Relaxed structures: P42/mnm MgF2(100) on I41/amd ZrSiO4(110)

2 cells of MgF2(100) on 1 of ZrSiO4(110), with [011] along [1-1-1]; the film is strained by +1.8% and −1.1% in the plane and −0.5% along its normal. The learned potential PET-MAD placed the film on the substrate, for up to three pairs of terminations. DFT then relaxed up to 6 Å on each side of the interface, with the rest of the substrate held and the rest of the film rigid, and the same atoms of each slab alone.

The interface (32 F, 16 Mg, 32 O, 8 Si and 8 Zr atoms), relaxed in r2SCAN+rVV10:
96
Lattice="5.5484 0 0 -2.3155 5.0422 0 0 0 50.4" pbc="T T F"
O 4.196 1.093 6.824
O -0.949 3.938 6.81
Si -1.157 2.52 7.612
Zr 0.456 5.04 7.855
O 3.038 2.237 8.554
O 0.185 2.816 8.569
O 1.321 0.418 9.255
O 1.903 4.628 9.264
Si 5.547 0.001 10.111
Zr 1.616 2.522 10.084
O -0.136 1.362 10.971
O 3.372 3.679 10.966
O 2.636 1.364 11.564
O 0.598 3.677 11.566
Si 2.774 0 12.432
Zr -1.158 2.521 12.432
O 4.078 0.438 13.293
O -0.846 4.604 13.293
O 0.312 2.083 13.906
O 2.921 2.959 13.906
Zr 0 0 14.767
Si 1.616 2.521 14.767
O 1.762 1.153 15.628
O 1.471 3.889 15.628
O 4.537 1.153 16.241
O -1.304 3.889 16.241
Zr 2.774 0 17.102
Si -1.158 2.521 17.102
O 3.086 2.083 17.964
O 0.147 2.959 17.964
O 1.304 0.438 18.576
O 1.929 4.604 18.576
Si 0 0 19.438
Zr 1.616 2.521 19.438
O -0.15 1.371 20.293
O 3.377 3.68 20.31
O 2.618 1.375 20.922
O 0.593 3.684 20.894
Si 2.772 0 21.762
Zr -1.148 2.52 21.78
O 4.097 0.427 22.599
O -0.827 4.59 22.65
O 0.365 2.071 23.204
O 2.952 2.94 23.29
Zr 3.214 5.041 24.051
Si 1.623 2.509 24.161
O 1.719 1.151 25.041
O 1.484 3.902 24.983
F 4.526 1.295 25.305
F -1.428 3.897 25.639
Mg 0.242 4.831 26.27
Mg 4.153 2.344 26.801
F 0.172 3.161 27.481
F 3.85 0.589 27.58
F 1.163 0.577 27.847
F 2.838 3.105 27.941
Mg 1.293 2.292 28.844
Mg 2.87 4.852 28.849
F -0.316 1.571 29.741
F 1.338 4.038 29.805
F 2.478 1.533 30.225
F -1.461 4.076 30.225
Mg 4.053 2.311 31.148
Mg 0.121 4.832 31.148
F 4.034 0.541 32.036
F 0.102 3.063 32.036
F 1.257 0.546 32.536
F 2.873 3.067 32.536
Mg 1.279 2.311 33.428
Mg 2.896 4.832 33.428
F -0.315 1.557 34.321
F 1.301 4.078 34.321
F 2.461 1.555 34.816
F -1.471 4.076 34.816
Mg 4.053 2.311 35.711
Mg 0.121 4.832 35.711
F 4.034 0.541 36.599
F 0.102 3.063 36.599
F 1.257 0.546 37.099
F 2.873 3.067 37.099
Mg 1.279 2.311 37.991
Mg 2.896 4.832 37.991
F -0.317 1.556 38.89
F 1.3 4.077 38.89
F 2.452 1.56 39.4
F -1.48 4.081 39.4
Mg 4.055 2.311 40.288
Mg 0.123 4.832 40.288
F 4.05 0.535 41.174
F 0.118 3.056 41.174
F 1.337 0.499 41.761
F 2.953 3.02 41.761
Mg 1.233 2.344 42.606
Mg 2.849 4.865 42.606
F -0.079 1.407 43.598
F 1.538 3.928 43.598

The strained slab of P42/mnm MgF2(100) alone (32 F and 16 Mg atoms), relaxed in r2SCAN+rVV10:
48
Lattice="5.5484 0 0 -2.3155 5.0422 0 0 0 32" pbc="T T F"
F 2.69 1.41 6.99
F -1.242 3.931 6.99
Mg 4.013 2.34 7.963
Mg 0.081 4.862 7.963
F 4.117 0.494 8.807
F 0.185 3.016 8.807
F 1.289 0.528 9.403
F 2.905 3.049 9.403
Mg 1.288 2.307 10.274
Mg 2.905 4.828 10.274
F -0.314 1.555 11.167
F 1.302 4.077 11.166
F 2.463 1.553 11.681
F -1.468 4.074 11.682
Mg 4.06 2.308 12.578
Mg 0.128 4.829 12.578
F 4.04 0.539 13.466
F 0.108 3.06 13.466
F 1.263 0.543 13.966
F 2.88 3.064 13.966
Mg 1.286 2.309 14.858
Mg 2.902 4.83 14.858
F -0.309 1.555 15.751
F 1.308 4.076 15.751
F 2.467 1.553 16.246
F -1.465 4.074 16.246
Mg 4.06 2.308 17.141
Mg 0.128 4.829 17.141
F 4.04 0.539 18.029
F 0.108 3.06 18.029
F 1.263 0.543 18.529
F 2.88 3.064 18.529
Mg 1.286 2.309 19.421
Mg 2.902 4.83 19.421
F -0.31 1.553 20.32
F 1.306 4.074 20.32
F 2.459 1.558 20.829
F -1.473 4.079 20.829
Mg 4.061 2.309 21.718
Mg 0.129 4.83 21.718
F 4.056 0.532 22.604
F 0.124 3.053 22.604
F 1.343 0.496 23.191
F 2.959 3.018 23.191
Mg 1.239 2.342 24.036
Mg 2.856 4.863 24.036
F -0.073 1.405 25.028
F 1.544 3.926 25.028
